Relaxed surfaces of NdLuSc2O6 (P21/m)

Miller indices refer to the conventional cell with roughly a = 5.7 Å, b = 8.0 Å, c = 5.5 Å, beta = 90.0°. A slab's termination, or an adsorbate's site, needn't be the most stable one. Unless it was free, the lattice is the bulk crystal's, which may come from another functional.

A (121) slab (8 Lu, 8 Nd, 48 O and 16 Sc atoms), relaxed in r2SCAN:
80
Lattice="7.9129 0 0 -0.3888 11.2243 0 0 0 26.186" pbc="T T F"
O 1.09 10.93 7.841
O 1.859 5.027 7.998
O 5.61 3.451 8.061
O 6.081 8.992 8.185
O 3.98 6.812 8.264
Sc 2.015 1.25 8.794
Nd 7.729 4.4 8.78
Lu 3.891 4.549 8.83
Sc 2.051 6.868 8.838
O 4.127 0.847 8.947
Sc 5.981 1.701 8.945
Sc 5.789 7.216 9.033
O 0.129 2.114 9.073
Lu -0.04 9.77 9.127
Nd 4.074 9.81 9.066
O -0.058 6.858 9.246
O 2.02 8.804 9.675
O 2.791 3.091 10.011
O 6.267 11.061 10.009
O 5.467 5.406 10.12
O 1.702 0.303 10.579
O 2.495 5.96 10.614
O 5.1 8.205 10.651
O 5.883 2.417 10.836
O 0.097 4.328 11.065
Lu 0.018 1.523 11.35
Nd 3.807 1.501 11.486
O -0.113 9.149 11.518
Sc 1.876 9.734 11.65
O 3.839 10.425 11.587
Sc 2.083 4.17 11.691
Nd 0.313 6.84 11.681
Sc 5.868 9.878 11.73
Sc 6.064 4.261 11.782
Lu 4.141 6.718 11.896
O 4.052 4.35 12.377
O 1.701 2.351 12.586
O 2.404 7.949 12.606
O 6.203 6.192 12.715
O 6.921 0.306 12.854
O 1.38 5.391 13.332
O 1.71 10.729 13.471
O 6.601 3.346 13.6
O 5.509 8.972 13.58
O 4.249 1.347 13.809
Lu 3.772 10.203 14.29
Sc 2.237 1.436 14.404
Sc 6.218 1.527 14.495
Sc 2.044 7.043 14.456
Sc 6.037 7.188 14.536
Nd -0.313 10.082 14.505
O 4.074 6.497 14.599
Nd 4.495 4.196 14.7
O 0.113 7.772 14.668
Lu 0.37 4.174 14.836
O 0.291 1.369 15.121
O 2.418 3.281 15.35
O 2.813 8.717 15.535
O 6.6 5.394 15.607
O 5.418 10.962 15.572
O 2.835 0.291 16.066
O 5.51 2.606 16.175
O 1.645 5.861 16.177
O 5.893 8.118 16.511
O 0.058 10.063 16.94
O 0.26 3.584 17.113
Nd 3.839 7.112 17.12
Lu 0.04 7.151 17.059
Sc 2.32 3.996 17.241
O 4.175 4.85 17.239
Sc 2.124 9.705 17.153
Sc 5.862 10.054 17.348
Lu 4.411 1.148 17.356
Nd 0.573 1.297 17.406
Sc 6.286 4.448 17.392
O 3.933 10.109 17.922
O 1.832 7.93 18.001
O 2.692 2.247 18.125
O 6.443 0.671 18.188
O 6.823 5.991 18.345

A (12-1) slab (8 Lu, 8 Nd, 48 O and 16 Sc atoms), relaxed in r2SCAN with the first 30 atoms held:
80
Lattice="7.9262 0 0 0.3881 11.2149 0 0 0 26.4977" pbc="T T F"
Nd 3.97 4.484 11.634
Lu 8.057 4.377 11.741
O 3.652 0.735 11.791
Sc 1.69 1.468 11.847
Sc 5.654 1.468 11.847
Sc 1.885 7.075 11.847
Sc 5.848 7.075 11.847
O 7.655 2.201 11.903
Lu 3.638 9.773 11.953
Nd 7.725 9.667 12.06
O 7.809 7.136 12.579
O 5.488 8.978 12.754
O 2.219 5.345 12.937
O 1.55 10.976 12.913
O 4.982 2.997 13.13
O 2.556 8.369 13.367
O 5.988 0.39 13.585
O 5.319 6.021 13.561
O 2.05 2.388 13.744
O 7.655 4.23 13.918
Nd 7.739 1.699 14.437
Lu 3.9 1.593 14.544
O 7.809 9.165 14.595
Sc 1.69 4.291 14.651
Sc 5.654 4.291 14.651
Sc 1.885 9.898 14.651
Sc 5.848 9.898 14.651
O 3.886 10.631 14.707
Lu 7.407 6.989 14.757
Nd 3.568 6.882 14.864
O 2.52 2.65 7.947
O 6.02 6.221 8.12
O 5.755 0.628 8.179
O 2.386 7.834 8.283
O 8.015 9.505 8.425
Nd 7.993 7.216 8.803
O 7.748 3.628 8.985
Sc 1.913 4.086 9.016
Sc 5.883 4.461 9.058
Lu 4.205 7.119 9.06
Sc 2.006 9.692 9.068
Sc 6.183 10.059 9.065
Nd 3.665 1.27 9.166
Lu 7.369 1.513 9.309
O 3.832 4.985 9.251
O 4.086 9.926 9.493
O 1.345 0.506 9.847
O 5.344 2.625 10.135
O 6.327 8.192 10.14
O 1.16 5.828 10.317
O 6.765 11.175 10.646
O 2.134 3.211 10.823
O 6.21 5.213 10.926
O 1.684 8.901 10.862
O 3.884 7.024 11.189
O 3.654 4.342 15.309
O 5.854 2.465 15.636
O 1.328 6.153 15.571
O 5.404 8.155 15.674
O 0.773 0.191 15.851
O 6.378 5.538 16.181
O 1.212 3.174 16.358
O 2.194 8.741 16.362
O 6.193 10.86 16.651
O 3.452 1.44 17.005
O 3.707 6.381 17.247
Lu 8.095 9.853 17.189
Nd 3.873 10.096 17.332
Sc 1.355 1.307 17.433
Sc 5.532 1.674 17.43
Lu 3.333 4.247 17.438
Sc 1.655 6.905 17.44
Sc 5.625 7.28 17.482
O 7.717 7.738 17.512
Nd 7.471 4.15 17.695
O 7.449 1.861 18.073
O 5.152 3.532 18.214
O 1.783 10.738 18.319
O 1.519 5.145 18.378
O 5.018 8.716 18.551

A (100) slab (4 Lu, 4 Nd, 24 O and 8 Sc atoms), relaxed in r2SCAN with the first 16 atoms held:
40
Lattice="5.4609 0 0 0 7.9568 0 0 0 26.3471" pbc="T T F"
Lu 2.629 1.989 11.423
O 0.767 5.968 11.541
Sc 0.014 0 11.761
Sc 0.014 3.978 11.761
O 4.722 1.989 11.982
Lu 2.861 5.968 12.1
O 1.713 0.559 12.852
O 1.713 3.419 12.852
O 4.422 4.438 13.496
O 4.422 7.497 13.496
Nd 0.098 1.989 14.276
O 2.165 5.968 14.258
Sc 2.75 0 14.629
Sc 2.75 3.978 14.629
O 3.334 1.989 15
Nd 5.401 5.968 14.982
O 4.593 4.112 8.017
O 4.593 7.823 8.017
Nd 5.374 1.989 8.611
O 2.182 5.968 8.581
Sc 2.855 4.092 9.01
Sc 2.855 7.843 9.01
Nd 5.442 5.968 9.126
O 3.202 1.989 9.198
O 1.122 0.505 10.054
O 1.122 3.473 10.054
O 3.772 4.54 10.715
O 3.772 7.396 10.715
O 1.019 0.372 15.684
O 1.019 3.607 15.684
O 3.86 4.538 16.376
O 3.86 7.397 16.376
Lu 2.853 1.989 17.276
O 0.572 5.968 17.392
Sc 0.212 0.103 17.471
Sc 0.212 3.875 17.471
Lu 2.671 5.968 17.602
O 4.891 1.989 17.775
O 2.044 0.194 18.259
O 2.044 3.785 18.259

A (001) slab (4 Lu, 4 Nd, 24 O and 8 Sc atoms), relaxed in r2SCAN with the first 16 atoms held:
40
Lattice="5.7357 0 0 0 7.9568 0 0 0 25.8011" pbc="T T F"
O 3.097 5.968 10.771
Nd 0.362 1.989 11.445
Sc 2.877 0 11.524
Sc 2.877 3.978 11.524
Nd 5.392 5.968 11.604
O 2.657 1.989 12.278
O 1.144 4.438 12.58
O 1.144 7.497 12.58
O 3.97 4.538 13.221
O 3.97 7.398 13.221
O 5.378 1.989 13.671
Lu 2.543 5.968 14.14
Sc 0.014 0 14.255
Sc 0.014 3.978 14.255
Lu 3.22 1.989 14.37
O 0.386 5.968 14.838
O 3.649 4.187 8.046
O 3.649 7.748 8.046
O 5.315 1.989 8.376
Lu 2.658 5.968 8.727
Sc 5.519 0.03 8.788
Lu 3.118 1.989 8.79
Sc 5.519 3.949 8.788
O 0.457 5.968 8.906
O 1.715 0.574 9.855
O 1.715 3.404 9.855
O 4.699 0.304 10.585
O 4.699 3.674 10.585
O 1.812 0.501 15.181
O 1.812 3.477 15.181
O 4.574 0.448 15.914
O 4.574 3.53 15.914
O 3.13 5.968 16.435
Sc 2.723 0.054 16.887
Sc 2.723 3.924 16.887
Nd 5.56 5.968 17.027
Nd 0.285 1.989 17.07
O 2.726 1.989 17.463
O 0.931 4.176 17.816
O 0.931 7.759 17.816
